Relaxed structures: R-3 CaSnF6(01-12) on Fm-3m Xe(111)

4 cells of CaSnF6(01-12) on 7 of Xe(111), with [4-1-3-1] along [2-31]; the film is strained by −2.8% and −4.2% in the plane and +0.8% along its normal. The learned potential PET-MAD placed the film on the substrate, for up to three pairs of terminations. DFT then relaxed up to 6 Å on each side of the interface, with the rest of the substrate held and the rest of the film rigid, and the same atoms of each slab alone.

The interface (20 Ca, 120 F, 20 Sn and 42 Xe atoms), relaxed in r2SCAN+rVV10:
202
Lattice="-2.1641 11.2449 0 -8.6563 -7.4966 0 0 0 53.76" pbc="T T F"
Xe -8.665 -2.508 7.035
Xe -4.337 -2.508 7.035
Xe -6.501 1.241 7.035
Xe -2.173 1.241 7.035
Xe -8.665 4.989 7.035
Xe -4.337 4.989 7.035
Xe -2.173 8.737 7.035
Xe -8.668 -4.999 10.648
Xe -6.504 -1.25 10.648
Xe -2.176 -1.25 10.648
Xe -8.668 2.498 10.648
Xe -4.34 2.498 10.648
Xe -6.504 6.246 10.648
Xe -2.176 6.246 10.648
Xe -6.492 -3.748 14.258
Xe -8.656 0 14.258
Xe -4.328 0 14.258
Xe 0 0 14.258
Xe -6.492 3.748 14.258
Xe -2.164 3.748 14.258
Xe -4.328 7.497 14.258
Xe -8.656 -2.499 17.792
Xe -4.328 -2.499 17.792
Xe -6.492 1.249 17.792
Xe -2.164 1.249 17.792
Xe -8.656 4.998 17.792
Xe -4.328 4.998 17.792
Xe -2.164 8.746 17.792
Xe -8.534 -4.852 21.382
Xe -2.024 -1.122 21.413
Xe -8.519 2.602 21.424
Xe -4.204 2.623 21.436
Xe -2.046 6.367 21.393
Xe -6.348 -1.124 21.565
Xe -6.386 6.371 21.555
Xe -8.268 -7.103 24.934
Xe -3.83 0.215 25.122
Xe -6.237 3.85 25.134
Xe -1.931 3.995 25.061
Xe -4.003 7.741 25.053
Xe -8.439 0.154 25.223
Xe -6.029 -3.435 25.545
F -4.125 5.371 27.498
F -5.896 0.982 27.567
F -3.132 10.216 27.673
F -8.552 -3.451 27.883
F -8.745 5.404 28.225
F -10.097 0.383 28.538
F -7.434 -1.091 28.642
F -5.883 3.446 28.642
F -4.207 7.919 28.717
F -4.506 -0.995 28.778
F -0.576 1.509 28.791
F -3.042 3.178 28.798
Sn -7.84 -4.69 29.229
Ca -9.484 -1.691 29.235
Sn -4.389 4.59 29.224
Sn -2.765 9.16 29.248
Ca -4.131 -3.163 29.311
Sn -6.098 0.183 29.294
Ca -2.659 0.992 29.261
Ca -7.942 3.634 29.392
F -6.285 -3.505 29.526
F -5.903 5.865 29.654
F -7.519 1.435 29.837
F -9.979 2.902 29.767
F -2.92 5.692 29.948
F -2.026 -0.974 30.094
F -4.677 1.284 30.104
F -8.994 -3.611 30.39
F -7.268 -5.709 30.845
F -6.087 -0.829 30.999
F -2.62 8.327 31.028
F -4.542 3.879 31.054
F -3.687 -2.84 31.421
F -9.037 -1.043 31.381
F -2.038 1.714 31.358
F -7.384 3.791 31.473
F -8.758 1.601 32.53
F -5.938 1.619 32.549
F -7.14 6.29 32.533
F -4.312 6.32 32.522
F -7.504 -3.052 32.6
F -3.344 -0.313 32.581
F -0.488 -0.236 32.556
F -1.723 4.363 32.619
Ca -7.093 -5.157 33.169
Sn -8.984 -1.878 33.168
Ca -5.47 -0.471 33.169
Sn -1.951 0.933 33.168
Sn -7.361 2.808 33.168
Ca -3.847 4.214 33.169
Sn -5.738 7.493 33.168
Ca -2.224 8.899 33.169
F -4.975 -2.537 33.814
F -7.586 -0.648 33.79
F -3.352 2.149 33.814
F -0.553 2.163 33.79
F -8.762 4.023 33.814
F -5.963 4.037 33.79
F -1.729 6.834 33.814
F -4.34 8.722 33.79
F -8.908 -2.708 34.958
F -1.874 0.104 34.958
F -7.285 1.978 34.958
F -5.662 6.663 34.958
F -6.551 -4.54 35.272
F -4.928 0.145 35.272
F -10.338 2.019 35.272
F -3.305 4.831 35.272
F -7.88 -6.592 36.438
F -6.257 -1.906 36.438
F -3.446 -1.897 36.42
F -8.857 -0.023 36.42
F -4.634 2.779 36.438
F -1.823 2.788 36.42
F -7.234 4.662 36.42
F -3.011 7.465 36.438
Sn -6.476 -5.371 37.063
Ca -8.371 -2.09 37.064
Sn -4.853 -0.685 37.063
Ca -1.338 0.721 37.064
Sn -10.263 1.189 37.063
Ca -6.748 2.595 37.064
Sn -3.23 4 37.063
Ca -5.125 7.281 37.064
F -7.877 -4.155 37.709
F -5.077 -4.141 37.685
F -6.254 0.53 37.709
F -3.454 0.544 37.685
F -8.865 2.418 37.685
F -4.631 5.215 37.709
F -1.831 5.23 37.685
F -3.008 9.901 37.709
F -4.776 -1.515 38.854
F -3.153 3.17 38.854
F -8.563 5.045 38.854
F -1.53 7.856 38.854
F -7.83 -1.473 39.167
F -0.797 1.338 39.167
F -6.207 3.212 39.167
F -4.584 7.897 39.167
F -9.159 -3.525 40.334
F -6.348 -3.516 40.315
F -2.126 -0.714 40.334
F -7.536 1.161 40.334
F -4.725 1.17 40.315
F -10.135 3.044 40.315
F -5.913 5.846 40.334
F -3.102 5.855 40.315
Sn -7.755 -2.304 40.958
Ca -4.24 -0.897 40.959
Sn -0.721 0.507 40.958
Ca -9.65 0.977 40.959
Sn -6.132 2.381 40.958
Ca -2.617 3.788 40.959
Ca -8.027 5.662 40.959
Sn -4.508 7.067 40.958
F -7.983 -5.763 41.58
F -3.773 -2.987 41.592
F -9.184 -1.112 41.592
F -6.36 -1.078 41.58
F -2.15 1.699 41.592
F -7.56 3.573 41.592
F -4.737 3.608 41.58
F -3.114 8.293 41.58
F -7.705 -3.198 42.715
F -0.672 -0.386 42.715
F -6.082 1.488 42.715
F -4.459 6.173 42.715
F -3.741 -0.416 43.125
F -9.151 1.458 43.125
F -2.118 4.27 43.125
F -7.528 6.144 43.125
F -5.124 -2.446 44.24
F -7.64 -0.588 44.195
F -3.501 2.239 44.24
F -0.607 2.223 44.195
F -8.911 4.113 44.24
F -6.017 4.097 44.195
F -1.878 6.925 44.24
F -4.394 8.783 44.195
Ca -7.225 -2.681 44.806
Ca -0.191 0.13 44.806
Ca -5.602 2.004 44.806
Ca -3.979 6.69 44.806
Sn -3.668 -1.283 44.908
Sn -9.078 0.591 44.908
Sn -2.045 3.403 44.908
Sn -7.455 5.277 44.908
F -6.706 -4.72 45.546
F -9.294 -2.834 45.472
F -5.083 -0.035 45.546
F -2.261 -0.023 45.472
F -7.671 1.851 45.472
F -3.46 4.651 45.546
F -6.048 6.536 45.472
F -1.837 9.336 45.546
F -3.586 -2.218 46.581
F -8.996 -0.344 46.581
F -1.963 2.467 46.581
F -7.373 4.341 46.581

The strained slab of R-3 CaSnF6(01-12) alone (20 Ca, 120 F and 20 Sn atoms), relaxed in r2SCAN+rVV10:
160
Lattice="-2.1641 11.2449 0 -8.6563 -7.4966 0 0 0 33.6" pbc="T T F"
F -4.264 5.45 7.244
F -1.284 -0.836 7.583
F -8.365 -3.279 7.694
F -4.811 0.922 7.683
F -8.573 5.647 8.143
F -7.255 -0.81 8.239
F -10.179 0.488 8.176
F -5.752 3.361 8.3
F -2.948 3.132 8.447
F -0.499 1.625 8.485
F -4.232 8.014 8.621
F -4.479 -1.306 8.805
Ca -2.588 0.938 8.909
Sn -4.268 4.521 8.916
Ca -9.306 -1.467 9.008
Sn -2.763 9.273 9.024
Sn -7.844 -4.57 9.085
Ca -4.175 -3.454 9.148
Ca -7.768 3.738 9.142
Sn -5.825 0.157 9.173
F -9.842 2.961 9.228
F -7.216 1.526 9.476
F -5.91 5.629 9.466
F -2.8 5.687 9.538
F -6.343 -3.367 9.556
F -9.085 -3.476 10.124
F -1.809 -0.825 10.083
F -4.414 1.03 10.23
F -7.349 -5.654 10.674
F -2.403 8.389 10.748
F -6.248 -0.804 10.842
F -4.372 3.839 10.761
F -1.941 1.726 11.137
F -3.622 -2.857 11.182
F -9.017 -0.975 11.182
F -7.359 3.816 11.251
F -8.713 1.632 12.287
F -5.898 1.65 12.33
F -7.101 6.319 12.284
F -4.282 6.334 12.278
F -7.488 -3.042 12.352
F -3.289 -0.337 12.436
F -0.412 -0.209 12.395
F -1.692 4.4 12.404
Ca -7.053 -5.135 12.948
Sn -8.944 -1.856 12.947
Ca -5.429 -0.449 12.948
Sn -1.911 0.956 12.947
Sn -7.321 2.83 12.947
Ca -3.807 4.236 12.948
Sn -5.698 7.515 12.947
Ca -2.183 8.921 12.948
F -4.935 -2.514 13.593
F -7.546 -0.626 13.57
F -3.312 2.171 13.593
F -0.512 2.185 13.57
F -8.722 4.045 13.593
F -5.923 4.059 13.57
F -1.689 6.856 13.593
F -4.3 8.745 13.57
F -8.867 -2.685 14.738
F -1.834 0.126 14.738
F -7.245 2 14.738
F -5.621 6.685 14.738
F -6.511 -4.518 15.052
F -4.888 0.167 15.052
F -10.298 2.042 15.052
F -3.265 4.853 15.052
F -7.84 -6.569 16.218
F -6.217 -1.884 16.218
F -3.406 -1.875 16.2
F -8.816 -0.001 16.2
F -4.594 2.801 16.218
F -1.783 2.81 16.2
F -7.193 4.685 16.2
F -2.971 7.487 16.218
Sn -6.436 -5.348 16.843
Ca -8.331 -2.068 16.843
Sn -4.813 -0.663 16.843
Ca -1.298 0.743 16.843
Sn -10.223 1.211 16.843
Ca -6.708 2.618 16.843
Sn -3.189 4.022 16.843
Ca -5.085 7.303 16.843
F -7.837 -4.133 17.488
F -5.037 -4.119 17.465
F -6.214 0.552 17.488
F -3.414 0.567 17.465
F -8.824 2.441 17.465
F -4.591 5.238 17.488
F -1.791 5.252 17.465
F -2.968 9.923 17.488
F -4.736 -1.493 18.633
F -10.146 0.381 18.633
F -3.113 3.193 18.633
F -8.523 5.067 18.633
F -7.79 -1.451 18.947
F -0.757 1.36 18.947
F -6.167 3.234 18.947
F -4.544 7.92 18.947
F -9.118 -3.503 20.113
F -6.308 -3.494 20.095
F -2.085 -0.691 20.113
F -7.495 1.183 20.113
F -4.685 1.192 20.095
F -10.095 3.066 20.095
F -5.872 5.868 20.113
F -3.062 5.877 20.095
Sn -7.714 -2.282 20.738
Ca -4.2 -0.875 20.738
Sn -0.681 0.53 20.738
Ca -9.61 0.999 20.738
Sn -6.091 2.404 20.738
Ca -2.577 3.81 20.738
Ca -7.987 5.684 20.738
Sn -4.468 7.089 20.738
F -7.942 -5.741 21.36
F -3.733 -2.964 21.372
F -9.143 -1.09 21.372
F -6.319 -1.055 21.36
F -2.11 1.721 21.372
F -7.52 3.595 21.372
F -4.696 3.63 21.36
F -3.073 8.315 21.36
F -7.665 -3.175 22.494
F -0.631 -0.364 22.494
F -6.042 1.51 22.494
F -4.419 6.195 22.494
F -3.701 -0.393 22.905
F -9.111 1.481 22.905
F -2.078 4.292 22.905
F -7.488 6.166 22.905
F -5.084 -2.424 24.02
F -7.6 -0.566 23.975
F -0.567 2.245 23.975
F -3.461 2.261 24.02
F -8.871 4.136 24.02
F -5.977 4.119 23.975
F -1.838 6.947 24.02
F -4.354 8.805 23.975
Ca -7.184 -2.659 24.585
Ca -0.151 0.152 24.585
Ca -5.561 2.026 24.585
Ca -3.938 6.712 24.585
Sn -3.627 -1.261 24.687
Sn -9.038 0.614 24.687
Sn -2.004 3.425 24.687
Sn -7.415 5.299 24.687
F -6.666 -4.698 25.325
F -9.254 -2.812 25.252
F -5.043 -0.013 25.325
F -2.22 -0.001 25.252
F -10.453 1.862 25.325
F -7.631 1.873 25.252
F -3.42 4.673 25.325
F -6.008 6.559 25.252
F -3.546 -2.196 26.361
F -8.956 -0.322 26.361
F -1.923 2.489 26.361
F -7.333 4.363 26.361
